Relaxed structures: Mo(110) on Ta-ended TaN(0001) (tungsten carbide structure)

The metal film is strained to fit the substrate, and the learned potential PET-MAD placed it. DFT then relaxed the substrate's upper half and the film's two nearest planes, with the rest of the film rigid.

The substrate's slab alone (30 N and 30 Ta atoms), relaxed in r2SCAN+rVV10:
60
Lattice="4.3948 -2.5373 0 7.3246 12.6865 0 0 0 27.0303" pbc="T T F"
N 2.931 -1.691 5.5
N 1.466 0.846 5.5
N 4.396 0.846 5.5
N 2.931 3.383 5.5
N 5.861 3.383 5.5
N 4.396 5.921 5.5
N 7.325 5.921 5.5
N 5.861 8.458 5.5
N 8.79 8.458 5.5
N 7.325 10.995 5.5
Ta 0 0 6.539
Ta 2.93 0 6.539
Ta 1.465 2.537 6.539
Ta 4.395 2.537 6.539
Ta 2.93 5.074 6.539
Ta 5.86 5.074 6.539
Ta 4.395 7.612 6.539
Ta 7.325 7.612 6.539
Ta 5.86 10.149 6.539
Ta 8.79 10.149 6.539
N 2.93 -1.692 8.089
N 1.465 0.846 8.089
N 4.395 0.846 8.089
N 2.93 3.383 8.089
N 5.86 3.383 8.089
N 4.395 5.92 8.089
N 7.325 5.92 8.089
N 5.86 8.458 8.089
N 8.789 8.458 8.089
N 7.325 10.995 8.089
Ta 0 -0.001 9.497
Ta 2.93 -0.001 9.497
Ta 1.465 2.537 9.497
Ta 4.394 2.537 9.497
Ta 2.93 5.074 9.497
Ta 5.859 5.074 9.497
Ta 4.394 7.611 9.497
Ta 7.324 7.611 9.497
Ta 5.859 10.149 9.497
Ta 8.789 10.149 9.497
N 2.93 -1.692 10.913
N 1.465 0.845 10.913
N 4.395 0.845 10.913
N 2.93 3.383 10.913
N 5.86 3.383 10.913
N 4.395 5.92 10.913
N 7.325 5.92 10.913
N 5.86 8.457 10.913
N 8.79 8.457 10.913
N 7.325 10.995 10.913
Ta 2.926 -0.003 12.369
Ta 5.857 -0.003 12.369
Ta 4.392 2.534 12.369
Ta 7.321 2.534 12.369
Ta 5.856 5.072 12.369
Ta 8.786 5.072 12.369
Ta 7.321 7.609 12.369
Ta 10.251 7.609 12.369
Ta 8.786 10.146 12.369
Ta 11.716 10.147 12.369

The strained film alone (44 Mo atoms), relaxed in r2SCAN+rVV10:
44
Lattice="4.3948 -2.5373 0 7.3246 12.6865 0 0 0 27.0303" pbc="T T F"
Mo 2.697 -0.898 14.556
Mo 0.965 1.64 14.556
Mo 3.629 1.64 14.556
Mo 6.292 1.64 14.556
Mo 4.561 4.177 14.556
Mo 7.224 4.177 14.556
Mo 5.493 6.714 14.556
Mo 8.157 6.714 14.556
Mo 6.425 9.252 14.556
Mo 9.089 9.252 14.556
Mo 7.358 11.789 14.556
Mo 1.828 0.375 16.726
Mo 4.492 0.375 16.726
Mo 2.761 2.912 16.726
Mo 5.424 2.912 16.726
Mo 3.693 5.449 16.726
Mo 6.356 5.449 16.726
Mo 4.625 7.987 16.726
Mo 7.289 7.987 16.726
Mo 9.952 7.987 16.726
Mo 8.221 10.524 16.726
Mo 10.884 10.524 16.726
Mo 2.695 -0.892 18.97
Mo 0.964 1.646 18.97
Mo 3.628 1.646 18.97
Mo 6.291 1.646 18.97
Mo 4.56 4.183 18.97
Mo 7.223 4.183 18.97
Mo 5.492 6.72 18.97
Mo 8.156 6.72 18.97
Mo 6.424 9.258 18.97
Mo 9.088 9.258 18.97
Mo 7.357 11.795 18.97
Mo 1.83 0.377 21.193
Mo 4.493 0.377 21.193
Mo 2.762 2.914 21.193
Mo 5.425 2.914 21.193
Mo 3.694 5.452 21.193
Mo 6.358 5.452 21.193
Mo 4.626 7.989 21.193
Mo 7.29 7.989 21.193
Mo 9.953 7.989 21.193
Mo 8.222 10.526 21.193
Mo 10.886 10.526 21.193
